Relaxed crystal structures

GaNb4Se8 (F-43m), relaxed in PBE:
{"group": "F-43m", "cell": {"a": 10.534}, "sites": [["Ga", "4a", 0, 0, 0], ["Nb", "16e", 0.3974, 0.3974, 0.3974], ["Se", "16e", 0.1353, 0.1353, 0.1353], ["Se", "16e", 0.6345, 0.6345, 0.6345]]}

GaTi4S8 (F-43m), relaxed in PBE:
{"group": "F-43m", "cell": {"a": 10.023}, "sites": [["Ga", "4a", 0, 0, 0], ["Ti", "16e", 0.3875, 0.3875, 0.3875], ["S", "16e", 0.1333, 0.1333, 0.1333], ["S", "16e", 0.6245, 0.6245, 0.6245]]}

GaZr4Se8 (F-43m), relaxed in PBE:
{"group": "F-43m", "cell": {"a": 10.929}, "sites": [["Ga", "4a", 0, 0, 0], ["Zr", "16e", 0.3875, 0.3875, 0.3875], ["Se", "16e", 0.1312, 0.1312, 0.1312], ["Se", "16e", 0.63, 0.63, 0.63]]}

GaZr4Se4S4 (F-43m), relaxed in PBE:
{"group": "F-43m", "cell": {"a": 10.826}, "sites": [["Ga", "4a", 0, 0, 0], ["Zr", "16e", 0.3898, 0.3898, 0.3898], ["Se", "16e", 0.131, 0.131, 0.131], ["S", "16e", 0.6233, 0.6233, 0.6233]]}

Lu4GaS8 (F-43m), relaxed in PBE:
{"group": "F-43m", "cell": {"a": 10.841}, "sites": [["Ga", "4a", 0, 0, 0], ["Lu", "16e", 0.3806, 0.3806, 0.3806], ["S", "16e", 0.1259, 0.1259, 0.1259], ["S", "16e", 0.6205, 0.6205, 0.6205]]}

ZnTa4Te4S4 (F-43m), no spin, relaxed in PBE:
{"group": "F-43m", "cell": {"a": 10.925}, "sites": [["Zn", "4a", 0, 0, 0], ["Ta", "16e", 0.4021, 0.4021, 0.4021], ["Te", "16e", 0.1357, 0.1357, 0.1357], ["S", "16e", 0.6221, 0.6221, 0.6221]]}

GaTa4P4Te4 (F-43m), relaxed in PBE:
{"group": "F-43m", "cell": {"a": 11.1}, "sites": [["Ga", "4a", 0, 0, 0], ["Ta", "16e", 0.3993, 0.3993, 0.3993], ["Te", "16e", 0.1359, 0.1359, 0.1359], ["P", "16e", 0.6185, 0.6185, 0.6185]]}

GaHf4Se8 (F-43m), relaxed in PBE:
{"group": "F-43m", "cell": {"a": 10.983}, "sites": [["Ga", "4a", 0, 0, 0], ["Hf", "16e", 0.3827, 0.3827, 0.3827], ["Se", "16e", 0.1336, 0.1336, 0.1336], ["Se", "16e", 0.6252, 0.6252, 0.6252]]}
